Relaxed crystal structures

CaSiN2 (Pbca), relaxed in HSE06:
{"group": "Pbca", "cell": {"a": 5.127, "b": 10.201, "c": 14.757}, "sites": [["Ca", "8c", 0.1523, 0.2257, 0.1878], ["Ca", "8c", 0.2405, 0.508, 0.5651], ["Si", "8c", 0.184, 0.2299, 0.4374], ["Si", "8c", 0.2255, 0.5166, 0.812], ["N", "8c", 0.0959, 0.523, 0.2158], ["N", "8c", 0.1484, 0.7245, 0.0359], ["N", "8c", 0.1975, 0.5728, 0.4093], ["N", "8c", 0.2272, 0.1801, 0.8383]]}

BaGeN2 (Pbca), relaxed in HSE06:
{"group": "Pbca", "cell": {"a": 5.527, "b": 11.089, "c": 16.363}, "sites": [["Ba", "8c", 0.1645, 0.2329, 0.1858], ["Ba", "8c", 0.2447, 0.0193, 0.5657], ["Ge", "8c", 0.1949, 0.2374, 0.4371], ["Ge", "8c", 0.2445, 0.0089, 0.812], ["N", "8c", 0.0628, 0.5252, 0.2186], ["N", "8c", 0.1172, 0.7075, 0.0241], ["N", "8c", 0.1758, 0.1675, 0.8429], ["N", "8c", 0.1757, 0.5882, 0.4029]]}

RbGaO2 (Pbca), relaxed in HSE06:
{"group": "Pbca", "cell": {"a": 5.661, "b": 11.368, "c": 16.273}, "sites": [["Rb", "8c", 0.2004, 0.2387, 0.1856], ["Rb", "8c", 0.246, 0.0127, 0.5626], ["Ga", "8c", 0.2166, 0.2394, 0.4366], ["Ga", "8c", 0.2431, 0.0067, 0.8117], ["O", "8c", 0.0513, 0.5179, 0.2213], ["O", "8c", 0.0765, 0.7113, 0.0172], ["O", "8c", 0.1741, 0.5972, 0.3957], ["O", "8c", 0.1904, 0.1578, 0.8495]]}

KAlO2 (Pbca), relaxed in HSE06:
{"group": "Pbca", "cell": {"a": 5.441, "b": 10.925, "c": 15.485}, "sites": [["K", "8c", 0.2031, 0.2385, 0.1853], ["K", "8c", 0.2466, 0.0081, 0.562], ["Al", "8c", 0.2191, 0.2376, 0.4365], ["Al", "8c", 0.2455, 0.0082, 0.8115], ["O", "8c", 0.0506, 0.5151, 0.2224], ["O", "8c", 0.0715, 0.7152, 0.0164], ["O", "8c", 0.1783, 0.5963, 0.3948], ["O", "8c", 0.2013, 0.1576, 0.8508]]}

CaGeN2 (Pbca), relaxed in HSE06:
{"group": "Pbca", "cell": {"a": 5.263, "b": 10.453, "c": 15.485}, "sites": [["Ca", "8c", 0.1718, 0.2307, 0.1886], ["Ca", "8c", 0.2362, 0.4997, 0.564], ["Ge", "8c", 0.1844, 0.2268, 0.4375], ["Ge", "8c", 0.2118, 0.5208, 0.8122], ["N", "8c", 0.1264, 0.5216, 0.2097], ["N", "8c", 0.1666, 0.7317, 0.043], ["N", "8c", 0.2069, 0.5585, 0.4159], ["N", "8c", 0.2433, 0.1941, 0.832]]}
